Relaxed point defects in Hf3Zr2N4 (C2/m)

Each is one defect in a periodic cell, named by the atoms that it adds and removes. Nearby atoms may have rearranged, and its site needn't be the most stable one. Unless it was free, the lattice is the bulk crystal's, which may come from another functional.

One interstitial N atom (Hf24N33Zr16), relaxed in r2SCAN with the lattice free:
73
Lattice="3.8816 6.412 -6.9233 -7.7631 0 13.8466 10.6403 0 -0.0251" pbc="T T T"
Hf 3.906 6.389 -6.89
N 7.765 6.385 -6.272
Hf 11.631 6.41 -5.55
N 10.242 4.78 -4.908
N 4.894 6.385 -4.903
Zr 3.491 4.755 -4.12
Zr 8.794 6.388 -4.147
N 1.965 3.183 -3.429
Zr 11.079 4.755 -2.763
Zr 5.789 3.183 -2.74
Zr 5.776 6.388 -2.736
N 9.68 3.183 -1.981
N 4.327 4.78 -1.974
N 9.675 6.385 -1.98
Hf 8.252 1.575 -1.372
Hf 2.923 3.183 -1.384
Hf 8.252 4.791 -1.372
Hf 2.939 6.41 -1.333
N 1.491 1.592 -0.609
N 6.806 3.183 -0.606
N 1.491 4.773 -0.609
N 6.804 6.385 -0.611
Hf 5.336 1.583 0.029
Hf 5.336 4.783 0.029
Hf 0.024 6.389 0.033
Hf 0.017 3.183 0.059
N 9.205 1.575 0.641
N 3.877 3.183 0.642
N 9.205 4.79 0.641
N 3.884 6.392 0.651
Hf 2.446 1.581 1.429
Hf 7.759 3.183 1.384
Hf 2.446 4.784 1.429
Hf 7.75 6.368 1.373
N 6.345 1.578 2.018
N 1.025 3.183 2.037
N 6.345 4.787 2.018
N 1.013 6.393 2.02
Zr -0.382 1.568 2.794
Zr 4.93 3.183 2.769
Zr -0.382 4.798 2.794
Zr 4.913 6.389 2.777
Zr 7.188 1.568 4.17
Zr 1.877 3.183 4.195
Zr 7.188 4.798 4.17
Zr 1.894 6.389 4.187
N 0.462 1.578 4.946
N 5.782 3.183 4.927
N 0.462 4.787 4.946
N 5.794 6.393 4.944
Hf 4.361 1.581 5.534
Hf 4.361 4.784 5.534
Hf -0.952 3.183 5.579
Hf -0.943 6.368 5.59
N -2.399 1.575 6.323
N 2.93 3.183 6.322
N -2.399 4.79 6.323
N 2.923 6.392 6.312
Hf 1.47 1.583 6.935
Hf -3.85 3.183 6.93
Hf 1.47 4.783 6.935
N 5.316 1.592 7.573
N 0.001 3.183 7.57
N 5.316 4.773 7.573
Hf -1.446 1.575 8.336
Hf 3.884 3.183 8.348
Hf -1.446 4.791 8.336
N 2.479 1.586 8.938
N -2.874 3.183 8.945
Zr -4.272 1.61 9.727
Zr 1.017 3.183 9.704
Zr 3.316 1.61 11.083
N -3.436 1.586 11.872
